Relaxed crystal structures

Cu2WO6 (P63/mcm), relaxed in r2SCAN:
{"group": "P6_3/mcm", "cell": {"a": 4.732, "c": 9.224}, "sites": [["Cu", "4d", "1/3", "2/3", 0], ["W", "2a", 0, 0, 0.25], ["O", "12k", 0.3219, 0, 0.1207]]}

Cu2WO6 (P-1), relaxed in r2SCAN:
{"group": "P-1", "cell": {"a": 5.179, "b": 5.189, "c": 8.253, "alpha": 81.6, "beta": 98.7, "gamma": 89.22}, "sites": [["W", "1a", 0, 0, 0], ["W", "1e", 0.5, 0.5, 0], ["Cu", "2i", 0.2524, 0.0475, 0.404], ["Cu", "2i", 0.7691, 0.5785, 0.3887], ["O", "2i", 0.1883, 0.3128, 1.0008], ["O", "2i", 0.6853, 0.1838, 0.0047], ["O", "2i", 0.0568, 0.9355, 0.2336], ["O", "2i", 0.5501, 0.4459, 0.2369], ["O", "2i", 0.4313, 0.1301, 0.5975], ["O", "2i", 0.992, 0.7073, 0.5526]]}

Cu2WO6 (P42/mnm), no spin, relaxed in r2SCAN:
{"group": "P4_2/mnm", "cell": {"a": 4.625, "c": 8.661}, "sites": [["Cu", "4e", 0, 0, 0.3352], ["W", "2a", 0, 0, 0], ["O", "4f", 0.3017, 0.3017, 0], ["O", "8j", 0.3115, 0.3115, 0.3329]]}

Cu2WO6 (Fddd), relaxed in r2SCAN:
{"group": "Fddd", "origin": 2, "cell": {"a": 8.514, "b": 8.487, "c": 23.014}, "sites": [["W", "16f", 0.125, 0.8748, 0.125], ["Cu", "16c", 0, 0, 0], ["Cu", "16d", 0.5, 0.5, 0.5], ["O", "32h", 0.212, 0.9627, 0], ["O", "32h", 0.0022, 0.9952, 0.0806], ["O", "32h", 0.2449, 0.752, 0.0804]]}

Cu2WO6 (Pbcn), relaxed in r2SCAN:
{"group": "Pbcn", "cell": {"a": 4.438, "b": 16.49, "c": 4.945}, "sites": [["Cu", "4c", 0, 0.0487, 0.25], ["W", "4c", 0, 0.3817, 0.25], ["Cu", "4c", 0, 0.7174, 0.25], ["O", "8d", 0.2694, 0.1276, 0.427], ["O", "8d", 0.2637, 0.4597, 0.4077], ["O", "8d", 0.2667, 0.7961, 0.4201]]}

Cu2WO6 (P1), relaxed in r2SCAN:
{"group": "P1", "cell": {"a": 4.033, "b": 5.074, "c": 10.908, "alpha": 89.5, "beta": 79.13, "gamma": 87.79}, "sites": [["Cu", "1a", 0.25, 0, 0], ["Cu", "1a", 0.7379, 0.5, 0.0271], ["Cu", "1a", 0.6092, 0.0179, 0.1893], ["Cu", "1a", 0.2861, 0.5179, 0.8354], ["W", "1a", 0.7951, 0.5006, 0.3873], ["W", "1a", 0.5152, 1.004, 0.6321], ["O", "1a", 0.436, 0.243, 0.0853], ["O", "1a", 0.4325, 0.7628, 0.1029], ["O", "1a", 0.8033, 0.2964, 0.2379], ["O", "1a", 0.7778, 0.7975, 0.2898], ["O", "1a", 0.2281, 0.492, 0.3877], ["O", "1a", 0.6682, 0.1919, 0.4831], ["O", "1a", 0.6454, 0.6917, 0.5362], ["O", "1a", 0.084, 1.0016, 0.6328], ["O", "1a", 0.5434, 0.2988, 0.729], ["O", "1a", 0.5231, 0.7987, 0.7818], ["O", "1a", 0.0233, 0.2626, 0.9237], ["O", "1a", 0.0109, 0.743, 0.9411]]}

Cu2WO6 (Pc), relaxed in r2SCAN:
{"group": "Pc", "cell": {"a": 4.046, "b": 42.825, "c": 5.072, "beta": 88}, "sites": [["Cu", "2a", 0.206, 0.0196, 0.518], ["Cu", "2a", 0.2562, 0.0611, -0.0041], ["Cu", "2a", 0.7562, 0.0674, 0.4959], ["Cu", "2a", 0.706, 0.1089, 0.0174], ["Cu", "2a", 0.7059, 0.1482, 0.5167], ["Cu", "2a", 0.7563, 0.1895, -0.0069], ["Cu", "2a", 0.2566, 0.1961, 0.4926], ["Cu", "2a", 0.2115, 0.2367, 0.0095], ["W", "2a", 0.4998, 0.2861, 0.4929], ["W", "2a", 0.3412, 0.347, -0.0054], ["W", "2a", 0.5006, 0.4082, 0.4909], ["W", "2a", 0.3398, 0.4692, -0.0056], ["O", "2a", 0.4192, 0.007, 0.8038], ["O", "2a", 0.9827, 0.0462, 0.7412], ["O", "2a", 0.9923, 0.0416, 0.2579], ["O", "2a", 0.4831, 0.0823, 0.2409], ["O", "2a", 0.4919, 0.0869, 0.7576], ["O", "2a", 0.9198, 0.1216, 0.3028], ["O", "2a", 0.9184, 0.1355, 0.8028], ["O", "2a", 0.481, 0.1748, 0.7394], ["O", "2a", 0.4942, 0.1702, 0.2559], ["O", "2a", 0.987, 0.2108, 0.2345], ["O", "2a", 0.9884, 0.2152, 0.7545], ["O", "2a", 0.4316, 0.2487, 0.2884], ["O", "2a", 0.4318, 0.2618, 0.79], ["O", "2a", 0.9311, 0.286, 0.4848], ["O", "2a", 0.4184, 0.31, 0.1855], ["O", "2a", 0.4259, 0.3234, 0.684], ["O", "2a", 0.913, 0.3469, -0.0042], ["O", "2a", 0.4196, 0.3714, 0.294], ["O", "2a", 0.4172, 0.3841, 0.7947], ["O", "2a", 0.9287, 0.4081, 0.4865], ["O", "2a", 0.4203, 0.4323, 0.1867], ["O", "2a", 0.425, 0.4453, 0.686], ["O", "2a", 0.9116, 0.469, -0.0039], ["O", "2a", 0.4095, 0.4936, 0.2959]]}

Cu2WO6 (P-1), relaxed in r2SCAN:
{"group": "P-1", "cell": {"a": 5.246, "b": 7.836, "c": 46.437, "alpha": 85.58, "beta": 99.3, "gamma": 89.54}, "sites": [["Cu", "2i", 0.0324, 0.364, 0.0226], ["Cu", "2i", 0.0327, 0.864, 0.0226], ["Cu", "2i", 0.0986, 0.0935, 0.0689], ["Cu", "2i", 0.1001, 0.5934, 0.0689], ["Cu", "2i", 0.1642, 0.3217, 0.1143], ["Cu", "2i", 0.165, 0.8218, 0.1143], ["Cu", "2i", 0.228, 0.0481, 0.1588], ["Cu", "2i", 0.2356, 0.548, 0.1588], ["Cu", "2i", 0.2655, 0.2068, 0.8381], ["Cu", "2i", 0.2692, 0.7063, 0.8379], ["Cu", "2i", 0.3335, 0.4275, 0.8859], ["Cu", "2i", 0.3371, 0.9273, 0.8859], ["Cu", "2i", 0.4008, 0.1576, 0.931], ["Cu", "2i", 0.4009, 0.6577, 0.9311], ["Cu", "2i", 0.4671, 0.385, 0.9774], ["Cu", "2i", 0.4676, 0.885, 0.9774], ["W", "2i", 0.0158, 0.8463, 0.3792], ["W", "2i", 0.0235, 0.3472, 0.3783], ["W", "2i", 0.1157, 0.6085, 0.7292], ["W", "2i", 0.1187, 0.1078, 0.7292], ["W", "2i", 0.2939, 0.8487, 0.2136], ["W", "2i", 0.2993, 0.3485, 0.2135], ["W", "2i", 0.4614, 0.79, 0.3275], ["W", "2i", 0.468, 0.2897, 0.3272], ["O", "2i", 0.0168, 0.9143, 0.1813], ["O", "2i", 0.0322, 0.3962, 0.1807], ["O", "2i", 0.0397, 0.8966, 0.2379], ["O", "2i", 0.0493, 0.346, 0.2384], ["O", "2i", 0.0521, 0.3143, 0.8629], ["O", "2i", 0.0536, 0.9348, 0.6194], ["O", "2i", 0.0578, 0.8132, 0.8634], ["O", "2i", 0.0671, 0.3887, 0.7305], ["O", "2i", 0.0725, 0.5677, 0.3715], ["O", "2i", 0.1177, 0.5426, 0.9088], ["O", "2i", 0.1189, 0.0427, 0.9086], ["O", "2i", 0.1254, 0.3118, 0.4149], ["O", "2i", 0.1561, 0.7837, 0.414], ["O", "2i", 0.1754, 0.8894, 0.7277], ["O", "2i", 0.184, 0.2713, 0.9544], ["O", "2i", 0.1848, 0.7712, 0.9544], ["O", "2i", 0.1982, 0.8717, 0.2951], ["O", "2i", 0.202, 0.5528, 0.4705], ["O", "2i", 0.2054, 0.3159, 0.2946], ["O", "2i", 0.2066, 0.0524, 0.4667], ["O", "2i", 0.215, 0.265, 0.3515], ["O", "2i", 0.2215, 0.8707, 0.3505], ["O", "2i", 0.2321, 0.4242, 0.4867], ["O", "2i", 0.2319, 0.9296, 0.4843], ["O", "2i", 0.2503, 0.5, 0.0002], ["O", "2i", 0.2502, 1, 0.0002], ["O", "2i", 0.2602, 0.6262, 0.2136], ["O", "2i", 0.2781, 0.6274, 0.6959], ["O", "2i", 0.287, 0.1923, 0.6964], ["O", "2i", 0.2984, 0.1662, 0.541], ["O", "2i", 0.3158, 0.2287, 0.046], ["O", "2i", 0.3168, 0.2277, 0.6364], ["O", "2i", 0.3166, 0.7288, 0.046], ["O", "2i", 0.3189, 0.047, 0.5593], ["O", "2i", 0.3278, 0.6517, 0.6375], ["O", "2i", 0.3344, 0.1257, 0.2138], ["O", "2i", 0.3357, 0.5616, 0.5553], ["O", "2i", 0.3587, 0.4856, 0.5792], ["O", "2i", 0.3814, 0.9576, 0.0918], ["O", "2i", 0.3829, 0.4572, 0.0919], ["O", "2i", 0.3876, 0.5751, 0.3257], ["O", "2i", 0.4325, 0.6115, 0.7548], ["O", "2i", 0.4411, 0.153, 0.7544], ["O", "2i", 0.4492, 0.1859, 0.1379], ["O", "2i", 0.4529, 0.6867, 0.1374], ["O", "2i", 0.4543, 0.926, 0.673], ["O", "2i", 0.4882, 0.5892, 0.8155], ["O", "2i", 0.4973, 0.8902, 0.1841]]}

Cu2WO6 (P42/mnm), relaxed in r2SCAN+U:
{"group": "P4_2/mnm", "cell": {"a": 4.555, "c": 8.88}, "sites": [["W", "2a", 0, 0, 0], ["Cu", "4e", 0, 0, 0.3356], ["O", "4f", 0.3002, 0.3002, 0], ["O", "8j", 0.304, 0.304, 0.3395]]}

Cu2WO6 (P21), relaxed in r2SCAN:
{"group": "P2_1", "cell": {"a": 5.325, "b": 8.904, "c": 8.547, "beta": 91.84}, "sites": [["Cu", "2a", 0.0954, 0, 0.4863], ["Cu", "2a", 0.1059, 0.7985, 0.2319], ["Cu", "2a", 0.3982, 0.5005, 0.7606], ["Cu", "2a", 0.4028, 0.2862, 0.5224], ["W", "2a", 0.1026, 0.2434, 0.1403], ["W", "2a", 0.3918, 0.054, 0.8618], ["O", "2a", 0.0728, 0.9163, 0.8673], ["O", "2a", 0.1369, 0.3924, 0.6382], ["O", "2a", 0.1417, 0.2302, 0.9084], ["O", "2a", 0.1461, 0.6132, 0.8565], ["O", "2a", 0.1814, 0.6071, 0.4393], ["O", "2a", 0.1979, 0.2273, 0.3472], ["O", "2a", 0.304, 0.0725, 0.6486], ["O", "2a", 0.3134, 0.6655, 0.5544], ["O", "2a", 0.3479, 0.9012, 0.3661], ["O", "2a", 0.3533, 0.069, 0.0916], ["O", "2a", 0.3644, 0.6893, 0.1461], ["O", "2a", 0.4273, 0.3856, 0.1283]]}
